Relaxed structures from a DFT study of Fe on Ga's site next to a vacancy of Ga in GaN (P63mc)

They can include metastable forms, forms that only their symmetry keeps from distorting, and reference structures, such as a clean host or a free molecule. Many lattices were held, and may come from another functional. Learned potentials proposed many of the starting structures, and made any amorphous part.

A supercell with the defect (1 Fe, 76 Ga and 78 N atoms, charge -3, net moment 5 μB), relaxed in HSE06:
155
Lattice="11.1438 -2.7574 5.1846 -1.592 -8.2721 10.3692 6.3679 -5.5148 -10.3692" pbc="T T T"
N 7.956 -6.446 -8.411
Ga 6.374 -7.349 -7.783
N 6.364 -7.357 -5.827
N 9.545 -7.354 -5.823
N 12.722 -7.36 -5.822
N 4.768 -4.597 -5.815
Ga 6.375 -9.194 -5.185
Ga 9.555 -9.19 -5.183
Ga 4.78 -6.434 -5.18
Ga 7.955 -6.438 -5.174
Ga 11.138 -6.434 -5.182
N 6.363 -9.19 -3.256
N 9.567 -9.193 -3.251
N 12.741 -9.191 -3.229
N 15.918 -9.193 -3.232
N 4.778 -6.434 -3.226
N 7.961 -6.447 -3.217
N 11.141 -6.441 -3.223
N 3.184 -3.678 -3.226
N 6.364 -3.675 -3.221
Ga 4.787 -10.108 -2.594
Ga 11.138 -10.116 -2.587
Ga 14.331 -10.111 -2.593
Ga 6.371 -7.373 -2.572
Ga 9.55 -7.374 -2.571
Ga 12.732 -7.354 -2.588
Ga 15.924 -7.35 -2.594
Ga 4.777 -4.595 -2.587
Ga 7.964 -4.599 -2.602
Ga 7.962 -10.118 -2.534
N 6.162 -12.978 -0.715
N 4.773 -10.067 -0.658
N 7.962 -9.914 -0.7
N 11.158 -10.106 -0.638
N 14.335 -10.105 -0.637
N 3.172 -7.345 -0.636
N 6.344 -7.314 -0.628
N 9.586 -7.325 -0.626
N 12.743 -7.35 -0.632
N 4.768 -4.59 -0.633
N 7.972 -4.605 -0.641
N 11.153 -4.583 -0.649
N 3.183 -1.847 -0.639
Fe 4.819 -11.951 -0.006
Ga 11.102 -11.967 -0.01
Ga 14.339 -11.948 0.003
Ga 3.196 -9.195 -0.008
Ga 6.404 -9.214 -0.013
Ga 9.521 -9.222 -0.009
Ga 12.729 -9.196 0.001
Ga 7.967 -6.452 -0.011
Ga 4.769 -6.428 0.001
Ga 11.151 -6.42 0.003
Ga 14.33 -6.431 0.005
Ga 3.182 -3.662 -0.002
Ga 6.378 -3.689 -0.002
Ga 1.6 -0.888 -0.003
N 9.558 -14.72 1.958
N 4.765 -11.953 1.992
N 11.154 -11.949 1.959
N 14.329 -11.943 1.954
N 3.184 -9.189 1.952
N 6.36 -9.182 1.958
N 9.558 -9.185 1.96
N 12.736 -9.189 1.959
N 1.591 -6.433 1.95
N 4.771 -6.429 1.957
N 7.963 -6.434 1.954
N 11.149 -6.426 1.959
N 3.184 -3.677 1.954
N 6.375 -3.685 1.957
N 9.559 -3.677 1.951
N 7.956 -11.954 2.174
Ga 6.395 -12.851 2.572
Ga 9.518 -12.852 2.558
Ga 12.732 -12.866 2.585
Ga 7.956 -10.15 2.557
Ga 4.788 -10.118 2.588
Ga 11.131 -10.119 2.583
Ga 14.328 -10.111 2.594
Ga 3.184 -7.355 2.59
Ga 6.369 -7.362 2.584
Ga 9.554 -7.362 2.585
Ga 12.734 -7.351 2.593
Ga 1.594 -4.594 2.59
Ga 4.778 -4.592 2.589
Ga 7.969 -4.598 2.593
Ga 11.159 -4.583 2.606
Ga 3.185 -1.824 2.587
Ga 6.366 -1.834 2.587
N 14.269 -15.637 4.54
N 12.738 -12.866 4.547
N 1.595 -10.111 4.537
N 11.14 -10.111 4.549
N 3.182 -7.351 4.538
N 9.547 -7.359 4.547
N 12.734 -7.356 4.549
N 6.363 -7.348 4.542
N 1.598 -4.596 4.536
N 4.778 -4.593 4.537
N 7.958 -4.604 4.548
N 6.339 -12.89 4.582
N 9.577 -12.885 4.571
N 4.774 -10.107 4.552
N 7.952 -10.082 4.571
N 11.133 -4.63 4.553
Ga 7.957 -11.951 5.114
Ga 12.727 -14.708 5.181
Ga 11.143 -11.955 5.181
Ga 4.776 -11.95 5.187
Ga 3.185 -9.189 5.188
Ga 6.366 -9.187 5.19
Ga 9.541 -9.196 5.181
Ga 12.728 -9.192 5.18
Ga 1.595 -6.43 5.202
Ga 4.774 -6.43 5.185
Ga 7.956 -6.439 5.183
Ga 11.137 -6.441 5.183
Ga 6.371 -3.678 5.184
Ga 9.564 -3.668 5.172
N 12.727 -14.707 7.142
N 7.958 -11.95 7.117
N 11.148 -11.946 7.142
N 3.177 -9.199 7.12
N 6.357 -9.185 7.148
N 9.553 -9.191 7.142
N 1.594 -6.432 7.129
N 4.781 -6.424 7.118
N 7.957 -6.435 7.137
N 11.142 -6.44 7.139
Ga 9.544 -12.867 7.761
Ga 12.74 -12.868 7.772
Ga 1.592 -10.098 7.781
Ga 4.76 -10.1 7.796
Ga 7.951 -10.117 7.764
Ga 11.143 -10.109 7.776
Ga 9.548 -7.354 7.776
Ga 0.012 -7.343 7.811
Ga 3.175 -7.347 7.836
Ga 6.35 -7.346 7.795
N 4.791 -10.15 9.741
N 7.962 -10.113 9.72
N 11.149 -10.104 9.722
N 3.347 -7.45 9.671
N 9.564 -7.35 9.721
N 6.41 -7.345 9.738
Ga 7.964 -11.947 10.365
Ga 11.149 -11.942 10.364
Ga 6.358 -9.184 10.359
Ga 9.55 -9.189 10.363
Ga 3.181 -9.149 10.359
N 11.149 -11.955 12.3
N 6.371 -9.192 12.319
N 9.546 -9.182 12.298
Ga 7.971 -10.104 12.972
